Relaxed structures: Fm-3m Th(110) on Fm-3m Cu(110)

3 cells of Th(110) on 6 of Cu(110), with [1-12] along [1-1-1]; the film is strained by +0.5% and +0.5% in the plane and +0.7% along its normal. The learned potential PET-MAD placed the film on the substrate, for up to three pairs of terminations. DFT then relaxed up to 6 Å on each side of the interface, with the rest of the substrate held and the rest of the film rigid, and the same atoms of each slab alone.

The interface (Cu60Th21), relaxed in r2SCAN+rVV10:
81
Lattice="5.0479 3.5694 0 -5.0479 7.1388 0 0 0 36" pbc="T T F"
Cu -1.258 1.783 6.517
Cu 1.266 1.783 6.517
Cu -3.782 5.352 6.517
Cu -1.258 5.352 6.517
Cu 1.266 5.352 6.517
Cu -1.258 8.921 6.517
Cu -2.52 3.568 7.652
Cu 0.004 3.568 7.652
Cu 2.528 3.568 7.652
Cu -5.044 7.137 7.652
Cu -2.52 7.137 7.652
Cu 0.004 7.137 7.652
Cu -1.257 1.785 8.949
Cu 1.267 1.785 8.949
Cu -3.781 5.354 8.949
Cu -1.257 5.354 8.949
Cu 1.267 5.354 8.949
Cu -1.257 8.924 8.949
Cu 0.001 0 10.184
Cu -2.523 3.569 10.184
Cu 0.001 3.569 10.184
Cu 2.525 3.569 10.184
Cu -2.523 7.139 10.184
Cu 0.001 7.139 10.184
Cu -1.262 1.785 11.423
Cu 1.262 1.785 11.423
Cu -3.786 5.354 11.423
Cu -1.262 5.354 11.423
Cu 1.262 5.354 11.423
Cu -1.262 8.924 11.423
Cu -2.519 3.572 12.708
Cu 0 3.577 12.697
Cu 2.526 3.584 12.652
Cu 5.046 3.569 12.674
Cu -2.531 7.123 12.674
Cu 0.005 7.127 12.69
Cu 1.251 1.783 13.902
Cu 1.265 5.357 13.947
Cu -1.259 8.909 13.869
Cu -1.256 1.795 13.959
Cu -1.262 5.36 13.957
Cu 1.26 8.914 13.955
Cu 2.514 3.55 15.086
Cu -0.033 3.579 15.231
Cu 5.033 3.562 15.17
Cu 0.054 7.126 15.216
Cu -2.517 7.159 15.157
Cu -2.508 3.562 15.253
Cu -1.135 8.913 16.297
Cu 1.112 1.733 16.364
Cu 1.229 5.315 16.509
Cu -1.245 5.436 16.517
Cu -3.701 5.453 16.516
Cu 3.72 5.271 16.57
Cu 2.491 3.344 17.421
Cu -2.457 7.477 17.635
Cu 2.467 7.15 17.744
Cu -0.167 3.534 17.766
Cu 0.076 7.259 17.815
Th -0.11 10.16 18.838
Cu 1.262 1.935 18.876
Th 1.764 4.93 19.502
Th -1.69 5.667 19.483
Th -0.679 2.83 21.047
Th 0.92 7.567 21.081
Th -2.338 8.734 21.22
Th -4.872 6.963 22.878
Th 1.869 4.623 22.991
Th -1.519 5.729 22.985
Th -0.65 2.791 24.679
Th 1.033 7.55 24.679
Th -2.332 8.74 24.679
Th 1.874 4.576 26.371
Th -1.491 5.766 26.371
Th -4.857 6.956 26.371
Th -0.65 2.796 28.093
Th 1.033 7.555 28.093
Th -2.333 8.745 28.093
Th 1.877 4.586 29.676
Th -1.488 5.776 29.676
Th -4.853 6.966 29.676

The strained slab of Fm-3m Th(110) alone (Th21), relaxed in r2SCAN+rVV10:
21
Lattice="5.0479 3.5694 0 -5.0479 7.1388 0 0 0 23.04" pbc="T T F"
Th 4.799 3.652 6.315
Th 1.434 4.841 6.316
Th -1.93 6.032 6.317
Th 2.268 1.875 7.924
Th -1.097 3.065 7.925
Th 0.586 7.825 7.924
Th 4.796 3.66 9.785
Th 1.43 4.851 9.785
Th -1.935 6.041 9.786
Th 2.296 1.869 11.516
Th -1.069 3.059 11.516
Th 0.614 7.818 11.516
Th 4.82 3.654 13.208
Th 1.455 4.844 13.208
Th -1.91 6.034 13.208
Th 2.296 1.874 14.929
Th -1.069 3.063 14.929
Th 0.614 7.823 14.929
Th 4.824 3.664 16.513
Th 1.458 4.854 16.513
Th -1.907 6.044 16.513
